Relaxed structures: NaLiZnTe2

Films of NaLiZnTe2 with (11-20) faces were cut to different thicknesses. Each has the bulk's composition, and bare surfaces. Indices refer to the conventional cell of the ordered crystal (P3m1). The in-plane lattice was held at the bulk's, and all atoms relaxed.

The (11-20) surface of NaLiZnTe2 (P3m1), 6.6 Å film, relaxed in HSE06:
15
Lattice="7.6468 0 0 0 7.7438 0 0 0 17.4193" pbc="T T F"
Te 1.868 1.363 6.266
Te 5.396 6.444 6.473
Li 2.631 6.526 6.481
Na 7.592 3.833 6.641
Zn 4.294 1.009 6.953
Na 7.625 0.041 8.71
Li 2.438 2.573 8.71
Te 5.428 2.685 8.71
Te 1.772 5.202 8.71
Zn 4.467 5.354 8.71
Zn 4.294 1.009 10.466
Na 7.592 3.833 10.778
Te 5.396 6.444 10.947
Li 2.631 6.526 10.938
Te 1.868 1.363 11.153

The (11-20) surface of NaLiZnTe2 (P3m1), 6.6 Å film, relaxed in PBEsol:
15
Lattice="7.5562 0 0 0 7.6527 0 0 0 17.4193" pbc="T T F"
Te 1.838 1.34 6.266
Li 2.618 6.425 6.481
Te 5.365 6.381 6.504
Na 7.486 3.794 6.629
Zn 4.229 0.993 7.004
Na 7.525 0.057 8.71
Li 2.415 2.532 8.71
Te 5.364 2.678 8.71
Te 1.739 5.141 8.71
Zn 4.404 5.295 8.71
Zn 4.229 0.993 10.415
Na 7.486 3.794 10.791
Li 2.618 6.425 10.938
Te 5.365 6.381 10.915
Te 1.838 1.34 11.153

The (11-20) surface of NaLiZnTe2 (P3m1), 6.6 Å film, relaxed in r2SCAN:
15
Lattice="7.6127 0 0 0 7.7275 0 0 0 17.4193" pbc="T T F"
Te 1.866 1.368 6.257
Te 5.392 6.434 6.488
Li 2.623 6.501 6.455
Na 7.537 3.831 6.632
Zn 4.267 0.993 6.976
Na 7.583 0.051 8.71
Li 2.442 2.574 8.71
Te 5.408 2.673 8.71
Te 1.76 5.199 8.71
Zn 4.44 5.343 8.71
Zn 4.267 0.993 10.443
Na 7.537 3.831 10.787
Te 5.392 6.434 10.932
Li 2.623 6.501 10.964
Te 1.866 1.368 11.162

The (11-20) surface of NaLiZnTe2 (P3m1), 8.8 Å film, relaxed in HSE06:
20
Lattice="7.6468 0 0 0 7.7438 0 0 0 19.629" pbc="T T F"
Te 1.893 1.366 6.181
Li 2.645 6.52 6.44
Te 5.42 6.447 6.508
Na 7.549 3.785 6.694
Zn 4.28 1.005 7.013
Na 0.033 0.076 8.426
Li 2.474 2.602 8.618
Zn 4.418 5.213 8.617
Te 1.762 5.206 8.672
Te 5.407 2.628 8.754
Te 5.407 6.5 10.875
Te 1.762 1.335 10.957
Zn 4.418 1.341 11.011
Li 2.474 6.474 11.011
Na 0.033 3.948 11.203
Zn 4.28 4.877 12.616
Na 7.549 7.657 12.935
Te 5.42 2.575 13.121
Li 2.645 2.648 13.189
Te 1.893 5.238 13.448

The (11-20) surface of NaLiZnTe2 (P3m1), 8.8 Å film, relaxed in PBEsol:
20
Lattice="7.5562 0 0 0 7.6527 0 0 0 19.629" pbc="T T F"
Te 1.879 1.353 6.188
Li 2.623 6.424 6.456
Te 5.378 6.369 6.558
Na 7.439 3.738 6.689
Zn 4.227 0.989 7.066
Na 0.028 0.099 8.45
Li 2.464 2.568 8.625
Zn 4.348 5.145 8.638
Te 1.717 5.147 8.683
Te 5.354 2.603 8.784
Te 5.354 6.43 10.845
Te 1.717 1.321 10.946
Zn 4.348 1.319 10.991
Li 2.464 6.395 11.004
Na 0.028 3.926 11.179
Zn 4.227 4.815 12.563
Na 7.439 7.564 12.94
Te 5.378 2.543 13.071
Li 2.623 2.598 13.173
Te 1.879 5.18 13.441

The (11-20) surface of NaLiZnTe2 (P3m1), 8.8 Å film, relaxed in r2SCAN:
20
Lattice="7.6127 0 0 0 7.7275 0 0 0 19.629" pbc="T T F"
Te 1.892 1.37 6.177
Li 2.636 6.495 6.414
Te 5.412 6.434 6.529
Na 7.494 3.782 6.677
Zn 4.256 0.992 7.033
Na 0.026 0.088 8.45
Li 2.475 2.598 8.621
Zn 4.393 5.199 8.623
Te 1.748 5.199 8.665
Te 5.39 2.617 8.758
Te 5.39 6.481 10.871
Te 1.748 1.336 10.964
Zn 4.393 1.335 11.006
Li 2.475 6.462 11.008
Na 0.026 3.952 11.179
Zn 4.256 4.856 12.596
Na 7.494 7.646 12.952
Te 5.412 2.57 13.1
Li 2.636 2.631 13.215
Te 1.892 5.233 13.452

The (11-20) surface of NaLiZnTe2 (P3m1), 11.0 Å film, relaxed in HSE06:
25
Lattice="7.6468 0 0 0 7.7438 0 0 0 21.8386" pbc="T T F"
Te 1.919 1.362 6.152
Li 2.666 6.512 6.378
Te 5.434 6.435 6.529
Na 7.542 3.754 6.637
Zn 4.292 0.989 7.014
Na 0.038 0.073 8.433
Li 2.477 2.598 8.596
Te 1.752 5.2 8.582
Zn 4.413 5.254 8.673
Te 5.405 2.634 8.767
Te 1.751 1.316 10.919
Zn 4.384 1.253 10.919
Na 0.023 3.959 10.919
Li 2.487 6.451 10.919
Te 5.36 6.453 10.919
Te 5.405 2.634 13.072
Li 2.477 2.598 13.243
Zn 4.413 5.254 13.166
Te 1.752 5.2 13.257
Na 0.038 0.073 13.406
Zn 4.292 0.989 14.824
Na 7.542 3.754 15.202
Te 5.434 6.435 15.31
Li 2.666 6.512 15.46
Te 1.919 1.362 15.686

The (11-20) surface of NaLiZnTe2 (P3m1), 11.0 Å film, relaxed in PBEsol:
25
Lattice="7.5562 0 0 0 7.6527 0 0 0 21.8386" pbc="T T F"
Te 1.906 1.349 6.17
Li 2.65 6.416 6.398
Te 5.397 6.358 6.591
Na 7.43 3.702 6.65
Zn 4.237 0.97 7.081
Na 0.03 0.094 8.466
Li 2.464 2.567 8.615
Te 1.714 5.144 8.598
Zn 4.348 5.19 8.708
Te 5.346 2.609 8.81
Zn 4.313 1.23 10.919
Te 1.704 1.3 10.919
Na 0.009 3.926 10.919
Li 2.48 6.368 10.919
Te 5.317 6.38 10.919
Te 5.346 2.609 13.029
Zn 4.348 5.19 13.131
Li 2.464 2.567 13.224
Te 1.714 5.144 13.241
Na 0.03 0.094 13.373
Zn 4.237 0.97 14.757
Na 7.43 3.702 15.189
Te 5.397 6.358 15.248
Li 2.65 6.416 15.441
Te 1.906 1.349 15.668

The (11-20) surface of NaLiZnTe2 (P3m1), 11.0 Å film, relaxed in r2SCAN:
25
Lattice="7.6127 0 0 0 7.7275 0 0 0 21.8386" pbc="T T F"
Te 1.92 1.366 6.146
Li 2.658 6.487 6.355
Te 5.426 6.423 6.55
Na 7.485 3.75 6.627
Zn 4.267 0.975 7.036
Na 0.03 0.083 8.452
Li 2.479 2.597 8.596
Te 1.74 5.194 8.58
Zn 4.389 5.243 8.682
Te 5.387 2.621 8.775
Zn 4.36 1.245 10.919
Te 1.737 1.316 10.919
Na 0.006 3.954 10.919
Li 2.485 6.435 10.919
Te 5.35 6.438 10.919
Te 5.387 2.621 13.064
Li 2.479 2.597 13.243
Zn 4.389 5.243 13.157
Te 1.74 5.194 13.258
Na 0.03 0.083 13.387
Zn 4.267 0.975 14.803
Na 7.485 3.75 15.211
Te 5.426 6.423 15.289
Li 2.658 6.487 15.484
Te 1.92 1.366 15.692

The (11-20) surface of NaLiZnTe2 (P3m1), 13.3 Å film, relaxed in HSE06:
30
Lattice="7.6468 0 0 0 7.7438 0 0 0 24.0483" pbc="T T F"
Te 1.949 1.365 6.104
Li 2.682 6.509 6.362
Te 5.45 6.428 6.54
Na 7.545 3.738 6.636
Zn 4.304 0.984 7.011
Na 0.064 0.075 8.368
Li 2.493 2.607 8.545
Te 1.761 5.199 8.565
Zn 4.421 5.233 8.671
Te 5.409 2.622 8.775
Te 1.731 1.314 10.832
Na 7.637 3.942 10.93
Li 2.48 6.452 10.902
Te 5.356 6.459 10.937
Zn 4.364 1.279 10.972
Na 7.637 0.07 13.118
Li 2.48 2.58 13.147
Te 5.356 2.587 13.111
Zn 4.364 5.151 13.076
Te 1.731 5.186 13.216
Te 5.409 6.494 15.273
Zn 4.421 1.361 15.377
Te 1.761 1.327 15.483
Li 2.493 6.479 15.503
Na 0.064 3.947 15.68
Zn 4.304 4.856 17.037
Na 7.545 7.61 17.412
Te 5.45 2.557 17.509
Li 2.682 2.637 17.686
Te 1.949 5.236 17.944

The (11-20) surface of NaLiZnTe2 (P3m1), 13.3 Å film, relaxed in PBEsol:
30
Lattice="7.5562 0 0 0 7.6527 0 0 0 24.0483" pbc="T T F"
Te 1.94 1.352 6.132
Li 2.662 6.412 6.395
Te 5.409 6.346 6.616
Na 7.434 3.683 6.661
Zn 4.251 0.963 7.09
Na 0.058 0.098 8.411
Li 2.483 2.577 8.572
Te 1.72 5.143 8.595
Zn 4.353 5.165 8.72
Te 5.352 2.593 8.83
Te 1.693 1.305 10.841
Na 7.529 3.908 10.94
Li 2.47 6.376 10.912
Te 5.308 6.386 10.948
Zn 4.301 1.261 10.989
Na 7.529 0.082 13.108
Li 2.47 2.549 13.136
Te 5.308 2.559 13.1
Zn 4.301 5.088 13.06
Te 1.693 5.131 13.207
Te 5.352 6.42 15.218
Zn 4.353 1.339 15.328
Te 1.72 1.316 15.453
Li 2.483 6.403 15.476
Na 0.058 3.925 15.638
Zn 4.251 4.789 16.958
Te 5.409 2.52 17.432
Na 7.434 7.509 17.387
Li 2.662 2.586 17.654
Te 1.94 5.178 17.916

The (11-20) surface of NaLiZnTe2 (P3m1), 13.3 Å film, relaxed in r2SCAN:
30
Lattice="7.6127 0 0 0 7.7275 0 0 0 24.0483" pbc="T T F"
Te 1.949 1.369 6.102
Li 2.673 6.484 6.339
Na 7.488 3.734 6.626
Te 5.44 6.416 6.564
Zn 4.279 0.971 7.034
Na 0.056 0.086 8.392
Li 2.494 2.604 8.55
Te 1.748 5.192 8.563
Zn 4.396 5.22 8.682
Te 5.391 2.609 8.784
Te 1.721 1.315 10.838
Na 7.587 3.935 10.926
Li 2.479 6.439 10.898
Te 5.345 6.444 10.94
Zn 4.343 1.275 10.977
Na 7.587 0.072 13.122
Te 5.345 2.581 13.109
Zn 4.343 5.138 13.071
Li 2.479 2.575 13.151
Te 1.721 5.179 13.21
Te 5.391 6.473 15.264
Zn 4.396 1.357 15.366
Te 1.748 1.328 15.486
Li 2.494 6.468 15.498
Na 0.056 3.95 15.656
Zn 4.279 4.835 17.014
Na 7.488 7.598 17.423
Te 5.44 2.552 17.484
Li 2.673 2.62 17.709
Te 1.949 5.232 17.946
